Relaxed structures: amorphous SiO2/HfO2 with an oxide layer of 75% Mo and 25% Y

Each slab has the added oxide between SiO2 below and HfO2 above. Learned potentials melted, quenched and relaxed it. DFT then relaxed only its middle, for up to 12 steps.

A slab (Hf24Mo6O117Si24Y2), relaxed in r2SCAN:
173
Lattice="10.5 0 0 0 10.5 0 0 0 30" pbc="T T F"
O 7.251 0.693 5.119
O 4.544 0.043 5.203
O 0.292 7.362 5.15
O 9.718 9.804 5.235
O 3.735 7.748 5.344
O 1.915 9.595 5.275
O 5.562 2.706 5.593
O 0.119 4.393 5.568
Si 0.486 8.895 5.72
Si 3.477 9.357 5.725
Si 5.759 1.071 5.756
O 9.642 1.796 5.85
O 4.323 5.068 5.85
Si 8.717 0.44 5.851
Si 0.344 5.976 6.047
Si 3.5 6.407 6.306
Si 5.507 4.121 6.465
O 1.92 6.02 6.524
Si 10.071 3.192 6.562
O 6.832 5.11 6.597
O 9.479 6.137 6.976
O 8.721 3.647 7.327
O 8.28 10.356 7.323
O 5.866 0.78 7.353
O 0.529 8.757 7.354
O 3.595 9.379 7.354
Si 8.234 5.179 7.464
O 4.152 6.838 7.733
O 6.113 8.684 7.739
O 0.654 3.058 7.778
O 5.189 3.599 7.973
Si 6.819 10.139 8.006
Si 4.563 8.34 8.158
O 0.574 0.648 8.35
Si 0.458 9.596 8.726
Si 0.472 2.094 9.025
O 8.03 5.489 9.027
O 9.502 9.437 9.386
O 6.827 0.104 9.614
Si 5.036 3.594 9.573
O 9.579 2.241 9.818
O 4.842 8.063 9.769
O 1.484 9.028 9.866
O 1.659 2.47 9.98
O 6.58 3.551 10.04
O 7.552 7.952 10.015
O 4.206 2.332 10.219
O 4.316 4.907 10.238
Si 7.479 4.836 10.408
Si 8.828 8.696 10.632
Si 6.123 7.533 10.665
Si 2.812 2.498 11.068
O 6.519 5.986 11.058
Si 7.139 0.378 11.201
Si 9.147 2.641 11.327
O 8.691 4.221 11.341
O 10.046 7.862 11.325
Si 0.938 8.731 11.391
O 7.79 1.808 11.653
O 8.242 9.781 11.679
O 2.706 3.884 11.904
Si 4.084 4.765 11.885
O 0.509 10.14 12.05
O 2.461 1.315 12.109
O 5.882 8.266 12.064
O 2.046 7.97 12.239
O 5.911 0.313 12.277
O 10.355 2.194 12.332
O 5.23 3.863 12.515
Si 0.961 1.035 12.716
O 3.838 6.162 12.669
Si 3.018 7.356 13.358
Mo 5.679 9.296 13.645
Y 5.84 2.418 13.879
O 4.017 8.536 13.91
O 1.16 0.834 14.298
O 6.875 8.381 14.516
O 5.571 0.202 14.682
O 3.731 2.293 14.747
O 2.191 6.947 14.691
O 7.898 1.899 14.839
O 6.224 4.291 15.093
O 10.366 8.162 15.241
O 0.74 2.999 15.388
Mo 2.427 1.486 15.587
O 3.002 10.469 16.025
Mo 1.008 7.206 16.135
O 9.072 4.5 16.332
O 8.309 10.058 16.282
Y 8.093 7.941 16.417
Mo 8.011 1.268 16.454
O 3.917 5.116 16.461
O 1.094 5.393 16.536
Mo 5.618 5.06 16.573
Mo 0.071 3.841 16.758
O 6.316 6.766 17.084
O 6.433 1.56 17.166
O 9.518 1.992 17.233
O 2.317 2.225 17.274
O 9.867 7.085 17.343
O 1.978 7.967 17.41
O 6.12 4.004 17.84
O 0.34 3.643 18.65
O 7.844 8.343 18.785
O 8.032 0.602 19.021
O 4.493 8.336 19.046
O 4.398 0.587 19.05
O 4.41 5.842 19.096
O 0.892 0.829 19.187
Hf 2.784 1.838 19.238
O 4.366 3.052 19.178
O 7.934 3.059 19.233
O 7.901 5.838 19.19
Hf 6.133 2.044 19.287
O 0.936 6.25 19.278
Hf 9.511 7.045 19.319
Hf 2.823 7.119 19.255
Hf 6.156 7.125 19.33
Hf 9.612 1.975 19.438
O 2.452 8.694 20.444
O 9.845 8.738 20.37
Hf 4.465 9.769 20.531
Hf 7.926 9.789 20.48
O 2.418 3.401 20.562
Hf 4.363 4.496 20.61
Hf 0.853 4.668 20.601
Hf 7.879 4.473 20.667
Hf 0.926 9.999 20.682
O 6.249 8.635 20.769
O 6.116 3.404 20.88
O 9.752 3.395 20.925
O 6.186 0.668 20.953
O 6.119 5.926 21.049
O 2.722 0.664 21.063
O 9.617 0.669 21.098
O 2.721 5.938 21.056
O 9.62 5.94 21.093
O 0.912 4.778 22.727
O 4.412 4.776 22.725
O 7.909 4.779 22.728
O 0.913 10.029 22.724
O 4.41 10.025 22.726
O 7.909 10.028 22.723
O 0.912 2.055 22.92
O 4.411 2.052 22.921
O 7.91 2.054 22.919
O 0.91 7.303 22.919
O 4.411 7.301 22.92
O 7.91 7.303 22.919
Hf 2.66 0.938 23.211
Hf 6.16 0.938 23.21
Hf 9.661 0.941 23.207
Hf 2.66 6.187 23.209
Hf 6.16 6.187 23.211
Hf 9.66 6.189 23.211
Hf 0.912 3.523 24.311
Hf 4.412 3.522 24.309
Hf 7.911 3.523 24.311
Hf 0.912 8.774 24.307
Hf 4.411 8.771 24.309
Hf 7.911 8.774 24.307
O 2.661 2.373 24.738
O 6.162 2.373 24.737
O 9.661 2.375 24.735
O 2.662 4.814 24.682
O 6.158 4.814 24.683
O 9.661 4.817 24.684
O 2.66 7.623 24.734
O 6.161 7.623 24.736
O 9.661 7.626 24.735
O 2.66 10.064 24.683
O 6.161 10.065 24.682
O 9.66 10.067 24.677

A slab (Hf24Mo6O117Si24Y2), relaxed in r2SCAN:
173
Lattice="10.5 0 0 0 10.5 0 0 0 31" pbc="T T F"
O 6.674 5.241 5.497
O 9.338 4.465 5.637
O 5.724 2.921 5.741
O 8.583 6.984 5.726
O 5.652 0.36 5.87
O 0.932 2.723 6.013
O 3.814 4.537 5.952
O 0.122 8.522 5.968
O 7.84 9.416 5.965
Si 8.158 5.497 6.126
O 5.369 8.294 6.117
O 1.144 0.239 6.211
Si 5.435 4.437 6.196
O 3.397 1.702 6.304
O 3.029 6.829 6.333
Si 9.041 8.372 6.383
Si 5.002 1.686 6.487
Si 6.322 9.556 6.531
Si 0.051 3.935 6.591
Si 1.845 1.586 6.714
O 1.177 5.092 6.813
Si 1.333 9.261 6.815
Si 2.759 5.348 6.915
Si 4.019 7.942 6.949
O 2.973 9.179 6.858
O 5.596 4.886 7.758
O 8.157 5.403 7.754
O 5.412 1.902 8.032
O 9.838 3.473 7.986
O 8.956 8.503 8.005
O 6.14 9.698 8.149
O 1.737 1.59 8.334
O 4.577 7.365 8.385
O 0.969 8.95 8.372
O 3.217 5.222 8.497
Si 8.679 4.283 8.804
Si 4.744 5.787 8.811
Si 9.995 9.21 9.017
O 9.903 0.354 9.067
O 7.448 3.324 9.262
Si 6.174 2.331 9.38
Si 0.827 1.113 9.598
Si 5.73 9.977 9.667
O 4.116 9.942 9.795
O 6.441 0.896 10.091
O 9.349 4.818 10.167
O 5.138 3.174 10.282
O 5.088 5.886 10.344
O 9.671 8.627 10.479
O 1.621 10.493 10.457
O 0.709 2.425 10.574
O 6.337 8.897 10.707
Si 2.938 9.657 10.911
O 2.66 8.134 11.309
O 7.352 5.711 11.466
Si 8.875 5.246 11.648
O 3.106 2.95 11.845
Si 1.477 3.168 11.811
Si 4.693 3.169 11.823
Si 5.798 5.86 11.779
Si 9.52 8.228 12.046
O 1.187 4.707 12.052
O 9.732 6.563 12.056
O 3.492 10.484 12.215
Si 6.474 8.638 12.294
O 5.139 4.576 12.531
O 5.38 1.905 12.569
Y 1.525 6.847 12.63
O 5.657 7.247 12.614
O 8.047 8.537 12.633
O 8.828 4.155 12.849
O 0.267 8.596 12.94
Si 4.738 0.501 13.077
O 1.162 2.176 13.133
O 5.856 9.845 13.192
O 3.992 0.918 14.468
Mo 2.404 1.923 14.466
O 9.492 2.364 14.74
Mo 8.717 3.852 14.731
O 2.872 3.458 14.966
O 1.371 6.611 14.962
O 9.501 5.469 15.148
O 6.99 3.792 15.237
O 1.617 1.199 15.824
Mo 0.162 6.688 16.222
O 8.999 7.811 16.332
O 8.886 3.604 16.868
O 6.358 7.828 16.901
O 3.629 7.186 17.271
O 0.889 7.968 17.276
Hf 6.918 3.876 17.379
O 7.088 10.19 17.429
O 3.951 1.118 17.488
O 0.262 5.473 17.475
O 1.345 3.076 17.574
Mo 8.073 8.726 17.635
O 5.628 5.361 17.658
Mo 2.271 1.551 17.866
O 6.138 2.306 18.05
Mo 5.135 7.124 18.003
O 1.42 0.032 18.073
O 9.467 9.525 18.38
Hf 10.064 3.671 18.471
Hf 5.678 0.517 18.769
O 4.953 8.987 18.998
O 7.982 4.391 19.089
Hf 0.869 8.9 19.058
O 7.74 7.796 19.169
O 9.864 1.924 19.37
O 2.53 1.885 19.579
O 5.121 6.58 19.877
O 7.21 0.792 20.142
O 2.391 8.119 20.099
O 2.476 4.644 20.265
O 10.112 4.465 20.44
O 10.231 8.083 20.55
O 4.73 0.968 20.605
O 1.006 10.357 20.843
Hf 8.151 4.442 21.044
Hf 4.521 8.243 20.962
Y 4.411 4.778 21.071
Hf 9.915 1.139 21.166
O 6.283 3.488 21.192
Hf 8.174 8.21 21.157
Hf 2.688 1.125 21.409
O 6.337 8.852 21.393
Hf 1.223 4.382 21.638
Hf 6.359 1.551 21.668
O 0.958 2.317 21.746
O 8.239 6.306 21.866
Hf 1.367 8.07 21.852
O 8.567 2.626 21.959
O 3.691 6.638 22.021
O 3.274 9.683 22.017
O 8.851 9.966 21.972
O 3.497 2.879 22.056
O 1.037 6.274 22.215
O 4.939 1.089 23.606
O 10.191 1.097 23.61
O 4.934 4.592 23.601
O 10.185 4.606 23.607
O 4.941 8.088 23.609
O 10.193 8.112 23.618
O 2.41 1.096 23.803
O 7.66 1.096 23.806
O 2.404 4.595 23.794
O 7.657 4.602 23.801
O 2.411 8.098 23.806
O 7.663 8.1 23.813
Hf 3.521 2.846 24.083
Hf 8.77 2.851 24.087
Hf 3.524 6.345 24.084
Hf 8.775 6.35 24.097
Hf 3.526 9.846 24.089
Hf 8.779 9.851 24.101
Hf 0.937 1.099 25.195
Hf 6.186 1.094 25.194
Hf 0.936 4.599 25.191
Hf 6.182 4.595 25.189
Hf 0.942 8.1 25.201
Hf 6.188 8.093 25.197
O 2.08 2.85 25.613
O 4.885 2.845 25.56
O 7.327 2.847 25.612
O 10.136 2.858 25.561
O 2.086 6.345 25.612
O 4.889 6.338 25.563
O 7.332 6.343 25.622
O 10.144 6.354 25.571
O 4.891 9.842 25.567
O 7.332 9.847 25.624
O 2.086 9.851 25.618
O 10.142 9.858 25.581

A slab (Hf24Mo6O117Si24Y2), relaxed in r2SCAN:
173
Lattice="10.5 0 0 0 10.5 0 0 0 30" pbc="T T F"
O 9.456 5.36 5.063
O 6.75 5.894 5.085
O 4.896 7.964 5.059
O 4.37 0.25 5.359
O 1.628 4.806 5.445
O 0.571 7.324 5.359
O 4.18 5.397 5.517
O 2.514 9.02 5.461
Si 5.356 6.507 5.678
O 6.089 2.103 5.826
O 3.513 2.834 5.804
Si 0.357 5.767 5.798
Si 4.083 9.208 5.783
O 0.042 10.028 5.813
Si 8.049 5.33 5.89
Si 1.043 8.726 6.02
Si 3.06 4.377 6.118
Si 4.574 1.642 6.177
O 7.927 3.803 6.398
O 8.487 1.21 6.595
Si 7.349 2.369 6.807
Si 9.803 0.37 7.017
O 8.207 6.273 7.21
O 5.62 6.753 7.261
O 0.142 5.611 7.419
O 4.476 9.098 7.364
O 1.114 8.47 7.612
O 0.369 1.413 7.722
O 2.906 4.525 7.741
O 4.504 1.344 7.782
O 9.441 9.755 8.146
Si 4.758 7.742 8.198
O 6.78 2.412 8.343
Si 9.351 6.058 8.324
O 3.315 7.041 8.364
Si 0.017 8.71 8.77
Si 5.596 1.491 8.999
Si 2.942 5.595 8.954
O 9.684 7.391 9.175
O 6.229 0.07 9.442
Si 0.34 1.688 9.355
O 0.034 3.262 9.523
O 8.779 5.066 9.459
O 5.622 8.003 9.501
O 1.565 5.821 9.797
O 0.973 9.186 9.95
O 1.768 1.428 10.075
O 4.059 5.173 10.053
O 9.653 0.976 10.28
O 5.016 2.184 10.342
Si 6.264 9.233 10.352
Si 9.594 4.127 10.468
O 7.681 8.834 10.944
Si 1.27 5.957 11.388
O 8.591 3.404 11.529
O 2.809 8.063 11.474
Si 1.342 8.935 11.512
O 10.459 4.989 11.56
O 5.179 9.385 11.567
Si 1.937 1.287 11.704
Si 4.116 5.354 11.671
Si 9.753 0.667 11.9
Si 4.709 2.49 11.907
O 0.599 7.383 11.878
O 4.869 6.726 12.116
O 10.285 9.624 12.062
O 2.189 10.247 12.095
O 3.137 2.211 12.197
O 4.922 4.076 12.23
O 2.554 5.405 12.202
Si 4.234 8.239 12.189
O 0.479 1.659 12.364
Y 8.852 7.918 12.417
O 8.481 0.757 12.915
O 5.617 1.632 12.926
Mo 8.777 4.146 13.283
O 8.427 5.872 13.314
O 4.238 8.664 13.8
O 7.153 8.33 13.87
O 10.254 3.859 14.018
Hf 7.017 1.225 14.192
O 7.541 3.205 14.183
O 10.151 8.535 14.333
Mo 5.73 8.394 14.867
O 5.418 6.679 15.186
O 6.064 10.262 15.349
O 3.795 2.155 16.03
Mo 10.034 8.675 16.034
O 7.535 1.518 16.295
O 9.19 3.701 16.43
O 8.602 9.622 16.355
O 3.037 6.834 16.469
O 9.812 7.033 16.551
O 1.208 8.994 16.84
O 5.846 8.379 16.854
O 10.306 1.36 17.116
O 6.991 5.747 17.204
Mo 8.878 2.225 17.34
O 4.579 4.387 17.269
Hf 5.223 6.352 17.295
Mo 4.069 2.695 17.595
Y 8.911 5.406 17.716
Hf 6.81 10.07 17.651
Mo 2.183 7.637 17.769
O 5.091 1.135 18.107
O 2.452 2.83 18.404
O 1.449 6.103 18.416
O 3.809 8.057 18.469
O 8.112 0.848 18.678
O 8.007 8.637 18.678
O 8.714 3.367 18.956
O 5.207 6.244 19.43
O 1.479 8.31 19.517
O 5.854 9.8 19.519
O 4.973 3.048 19.622
O 1.183 0.912 19.778
O 8.614 5.981 19.776
Hf 4.976 1.069 20.299
Hf 1.654 2.868 20.288
Hf 4.841 8.211 20.329
O 0.357 4.501 20.425
Hf 8.548 7.913 20.373
Hf 1.524 6.181 20.541
Hf 8.706 0.852 20.576
O 2.891 4.562 20.656
Hf 4.969 4.719 20.687
O 3.572 9.858 20.685
Hf 8.73 4.288 20.823
O 9.716 9.672 20.76
Hf 1.526 9.869 20.781
O 6.82 1.47 21.103
O 9.982 2.271 21.145
O 3.243 1.94 21.182
O 6.832 4.284 21.21
O 3.267 7.175 21.18
O 10.36 7.156 21.207
O 6.707 7.701 21.162
O 1.507 0.58 22.752
O 5.017 0.58 22.753
O 8.508 0.578 22.756
O 1.507 5.83 22.752
O 5.014 5.831 22.754
O 8.508 5.827 22.756
O 1.506 3.103 22.945
O 5.009 3.105 22.947
O 1.509 8.355 22.944
O 5.011 8.355 22.948
O 8.509 8.354 22.95
O 8.506 3.103 22.952
Hf 3.259 1.991 23.236
Hf 6.758 1.987 23.241
Hf 10.256 1.988 23.239
Hf 3.259 7.241 23.236
Hf 6.76 7.238 23.24
Hf 10.258 7.239 23.238
Hf 1.508 4.575 24.334
Hf 5.009 4.574 24.336
Hf 8.507 4.574 24.339
Hf 1.51 9.825 24.334
Hf 5.012 9.825 24.337
Hf 8.511 9.823 24.339
O 3.26 0.617 24.704
O 6.759 0.615 24.715
O 10.259 0.616 24.711
O 3.257 5.867 24.706
O 6.758 5.865 24.713
O 10.257 5.867 24.71
O 3.256 3.427 24.76
O 6.755 3.424 24.766
O 10.259 3.426 24.763
O 3.259 8.677 24.761
O 6.76 8.673 24.765
O 10.262 8.676 24.762

A slab (Hf24Mo6O117Si24Y2), relaxed in r2SCAN:
173
Lattice="10.5 0 0 0 10.5 0 0 0 30" pbc="T T F"
O 3.771 7.743 5.071
O 9.585 5.311 5.175
O 9.933 0.17 5.349
O 9.465 2.635 5.298
O 1.26 6.575 5.348
O 1.648 9.165 5.449
O 5.697 9.625 5.352
O 7.476 1.032 5.712
O 9.752 8.157 5.728
O 6.062 6.858 5.843
Si 2.315 7.725 5.768
Si 10.224 6.617 5.913
Si 5.131 8.196 5.858
O 4.958 1.707 6.049
Si 9.016 1.282 6.066
Si 9.757 3.975 6.103
Si 0.182 9.459 6.065
Si 6.038 0.501 6.175
O 5.662 4.224 6.417
O 0.708 3.971 6.82
Si 4.71 3.021 6.987
O 3.136 3.356 7.015
Si 5.891 5.716 7.017
O 8.655 4.036 7.292
O 2.402 7.455 7.378
O 4.741 8.423 7.429
O 9.818 6.382 7.484
O 0.458 9.829 7.641
O 6.136 0.165 7.735
O 9.345 1.273 7.686
Si 1.774 3.389 7.885
O 4.539 5.926 7.908
O 7.151 5.95 8.006
Si 8.667 5.42 8.125
Si 3.788 7.325 8.185
O 1.317 1.88 8.316
Si 0.189 0.711 8.475
O 5.104 2.772 8.531
O 1.889 4.202 9.247
O 8.173 9.87 9.224
Si 6.64 10.309 9.229
O 3.908 0.26 9.573
Si 4.78 1.674 9.725
O 9.097 5.592 9.722
O 3.549 7.937 9.653
O 5.845 9.089 9.939
O 10.447 0.272 10.005
O 6.276 1.141 10.119
O 1.099 6.38 10.306
Si 4.26 9.278 10.254
O 9.712 8.191 10.434
Si 9.256 9.733 10.41
Si 1.848 4.989 10.64
Si 10.018 6.632 10.607
O 3.952 2.528 10.813
O 3.368 5.11 11.188
O 0.978 4.266 11.843
O 3.952 9.284 11.818
O 8.609 10.222 11.792
O 5.938 4.372 12.092
Mo 4.358 3.81 12.151
O 9.899 6.319 12.229
O 4.841 1.906 13.027
Si 0.045 5.005 12.953
Si 3.544 8.562 13.234
Si 8.339 9.84 13.338
O 7.898 8.257 13.351
O 1.969 8.481 13.427
O 9.306 4.107 13.467
O 4.285 7.193 13.557
O 3.751 4.161 13.754
O 7.041 0.211 13.861
Mo 5.291 0.704 14.218
O 0.924 5.518 14.248
O 9.622 9.968 14.249
O 7.291 5.844 14.275
O 4.161 9.775 14.273
Y 0.292 8.222 14.642
Si 7.603 7.397 14.688
O 1.081 1.36 14.873
Mo 8.036 4.1 14.91
O 6.398 3.596 14.96
Y 4.933 5.755 14.975
O 8.868 2.364 15.348
O 6.261 7.926 15.401
O 5.163 1.421 15.719
O 8.87 7.439 15.687
Si 1.355 5.258 15.846
Mo 0.062 2.084 15.988
O 2.926 5.41 16.183
O 0.788 3.763 16.256
O 1.228 9.283 16.302
O 8.527 4.836 16.382
O 0.55 6.41 16.614
O 3.754 8.023 16.83
O 5.414 5.956 17.114
Hf 5.86 8.403 17.298
O 0.029 1.135 17.457
O 6.548 10.208 17.499
Mo 2.414 9.115 17.557
O 3.546 10.486 17.629
Hf 9.255 6.607 17.684
Hf 3.649 6.065 18.136
O 7.434 7.447 18.085
O 2.033 4.81 18.794
O 2.281 7.613 18.766
O 9.937 7.919 18.927
O 8.523 2.133 19.043
O 8.497 5.253 19.018
O 1.518 9.986 19.049
Hf 6.799 0.875 19.114
O 5.071 2.081 19.078
O 5.013 7.512 19.05
O 4.814 4.908 19.373
Hf 6.59 5.954 19.37
Hf 10.129 0.657 19.614
O 1.732 2.138 19.556
Hf 3.488 0.728 19.677
O 8.333 10.11 19.742
O 5.383 10.164 19.962
Mo 1.687 3.828 20.252
Hf 5.118 3.316 20.733
Hf 8.586 3.368 20.659
O 0.037 4.332 20.693
Hf 1.529 8.33 20.663
Hf 8.9 8.353 20.66
O 6.854 4.51 20.832
Hf 4.827 8.455 20.844
O 6.899 7.378 20.942
O 3.16 9.649 20.893
O 10.457 9.674 20.987
O 10.024 1.838 21.142
O 6.864 1.982 21.083
O 3.125 4.28 21.132
O 3.71 1.819 21.247
O 10.436 7.125 21.248
O 3.291 7.169 21.198
O 1.611 3.078 22.83
O 5.116 3.077 22.823
O 8.615 3.078 22.826
O 1.616 8.329 22.84
O 5.117 8.329 22.84
O 8.619 8.332 22.841
O 5.115 0.549 23.026
O 1.615 0.551 23.027
O 8.615 0.55 23.034
O 1.617 5.803 23.027
O 5.117 5.803 23.023
O 8.616 5.805 23.028
Hf 3.365 1.667 23.31
Hf 6.865 1.665 23.311
Hf 10.364 1.668 23.316
Hf 3.367 6.92 23.321
Hf 6.866 6.92 23.32
Hf 10.367 6.921 23.322
Hf 1.615 4.331 24.414
Hf 5.115 4.33 24.408
Hf 8.614 4.33 24.412
Hf 1.615 9.585 24.422
Hf 5.115 9.584 24.423
Hf 8.615 9.582 24.426
O 3.365 0.234 24.844
O 6.862 0.231 24.848
O 10.366 0.233 24.848
O 3.366 3.038 24.779
O 6.864 3.036 24.781
O 10.362 3.038 24.787
O 3.367 5.479 24.841
O 6.863 5.477 24.841
O 10.365 5.478 24.842
O 3.365 8.29 24.794
O 6.867 8.288 24.796
O 10.368 8.29 24.797

A slab (Hf24Mo6O117Si24Y2), relaxed in r2SCAN:
173
Lattice="10.5 0 0 0 10.5 0 0 0 31" pbc="T T F"
O 0.125 0.099 5.484
O 0.422 7.996 5.541
O 2.744 9.601 5.69
O 8.546 9.056 5.787
O 8.246 1.367 5.908
Si 1.164 9.407 5.949
O 7.656 3.997 6.092
O 8.871 6.288 6.051
Si 9.131 0.048 6.19
Si 9.46 7.758 6.271
O 4.395 0.877 6.64
O 6.388 6.367 6.627
O 4.925 8.612 6.705
Si 7.702 5.45 6.827
Si 7.792 2.586 6.898
Si 3.871 9.848 6.875
O 3.899 6.18 7.348
Si 5.206 7.167 7.388
O 3.931 3.467 7.452
O 6.352 2.299 7.551
O 1.158 9.436 7.561
Si 4.771 2.083 7.683
O 9.299 10.493 7.82
O 9.624 7.905 7.907
O 8.867 2.793 8.109
Si 3.706 4.853 8.283
O 7.91 5.144 8.432
Si 10.282 9.322 8.367
O 3.472 9.816 8.463
O 2.251 5.004 8.982
O 5.641 7.363 8.953
O 4.45 1.598 9.197
Si 8.786 3.986 9.22
O 4.812 4.934 9.47
Si 4.044 0.126 9.744
O 10.326 4.329 9.666
O 10.28 9.466 9.951
Si 1.381 4.265 10.103
Si 5.135 6.377 10.163
O 1.989 2.774 10.299
O 5.374 9.891 10.283
O 8.037 3.616 10.604
O 3.726 6.892 10.846
O 2.943 0.426 10.923
O 7.94 10.463 10.972
O 6.285 6.115 11.234
Si 9.514 10.139 11.202
O 1.112 7.52 11.383
O 10.245 1.035 11.499
Si 2.688 1.94 11.504
O 1.769 5.055 11.473
Si 6.493 9.871 11.458
Si 2.388 6.553 11.693
O 8.948 6.901 11.661
O 6.809 8.398 11.934
O 4.155 2.427 12.053
Si 8.023 3.588 12.228
Si 7.387 6.849 12.195
Si 10.26 7.6 12.3
O 9.823 9.16 12.469
O 5.817 0.309 12.616
O 6.76 2.676 12.694
O 1.659 2.167 12.77
O 9.476 3.088 12.807
Si 5.404 1.838 12.945
Si 0.044 1.857 12.853
O 7.744 5.062 12.867
O 2.723 6.681 13.28
O 0.149 6.93 13.74
O 7.156 7.039 13.865
O 10.353 1.012 14.207
O 5.135 4.996 14.204
Si 1.585 6.579 14.449
O 4.822 1.949 14.488
Mo 6.744 5.453 14.709
O 2.79 0.025 15.043
O 7.546 3.876 15.134
O 1.723 5.117 15.174
Y 3.585 3.908 15.316
O 5.74 9.996 15.342
O 1.837 7.58 15.703
O 8.507 9.452 15.8
Mo 4.082 0.616 15.947
Hf 10.129 0.25 15.983
O 6.543 6.134 16.338
Mo 7.061 10.267 16.502
O 8.472 1.249 16.612
O 3.43 2.165 16.708
O 3.818 5.588 16.75
O 6.07 1.386 17.003
O 0.63 1.806 16.993
Hf 7.461 3.018 16.996
O 5.573 3.849 17.144
O 8.766 4.518 17.338
Hf 1.966 6.382 17.277
O 0.493 9.622 17.334
O 4.084 10.111 17.427
O 10.486 6.447 17.775
O 1.64 4.369 17.934
Mo 5.234 5.634 18.041
O 6.654 9.476 17.985
O 5.051 7.368 18.211
Mo 1.202 2.735 18.4
Mo 8.987 5.881 18.507
Y 4.959 2.347 18.813
O 8.343 7.53 18.829
O 7.281 2.839 19.036
O 6.834 5.407 18.969
O 2.31 7.125 19.033
O 2.625 2.009 19.271
O 4.217 4.794 19.315
Hf 4.878 9.236 19.271
Hf 0.651 9.776 19.257
O 10.392 2.698 19.507
O 2.648 9.655 19.616
O 9.239 10.346 19.703
O 4.747 0.554 20.127
O 9.223 5.107 20.052
O 0.268 8.231 20.485
O 6.582 8.774 20.519
Hf 7.268 4.013 20.663
O 4.332 7.905 20.686
Hf 8.636 8.376 20.703
O 0.88 0.691 20.909
O 5.5 3.133 20.857
Hf 2.327 7.781 20.929
Hf 2.943 0.8 21.139
Hf 9.443 1.019 21.372
Hf 4.066 4.437 21.479
O 5.786 5.552 21.521
O 8.315 2.666 21.779
O 7.929 6.858 21.789
O 3.012 2.736 21.894
O 2.854 6.072 21.882
Hf 5.905 7.482 21.896
O 2.797 9.544 22.041
O 8.467 9.887 22.023
O 4.348 0.952 23.581
O 9.6 0.954 23.593
O 4.348 4.459 23.586
O 9.599 4.456 23.594
O 4.347 7.952 23.583
O 9.6 7.95 23.593
O 1.821 0.952 23.779
O 7.072 0.953 23.783
O 1.818 4.456 23.773
O 7.073 4.454 23.783
O 1.817 7.95 23.779
O 7.072 7.954 23.785
Hf 2.937 2.705 24.061
Hf 8.19 2.703 24.073
Hf 2.938 6.203 24.066
Hf 8.19 6.205 24.077
Hf 2.936 9.701 24.063
Hf 8.188 9.704 24.075
Hf 0.355 0.952 25.174
Hf 5.598 0.952 25.167
Hf 0.356 4.452 25.174
Hf 5.602 4.454 25.171
Hf 0.353 7.951 25.177
Hf 5.597 7.953 25.171
O 4.305 2.704 25.535
O 9.559 2.703 25.548
O 4.304 6.212 25.544
O 4.305 9.705 25.536
O 9.561 9.705 25.546
O 1.502 2.705 25.59
O 6.746 2.703 25.595
O 1.502 6.198 25.597
O 6.745 6.202 25.599
O 9.557 6.209 25.553
O 1.503 9.7 25.596
O 6.746 9.704 25.599
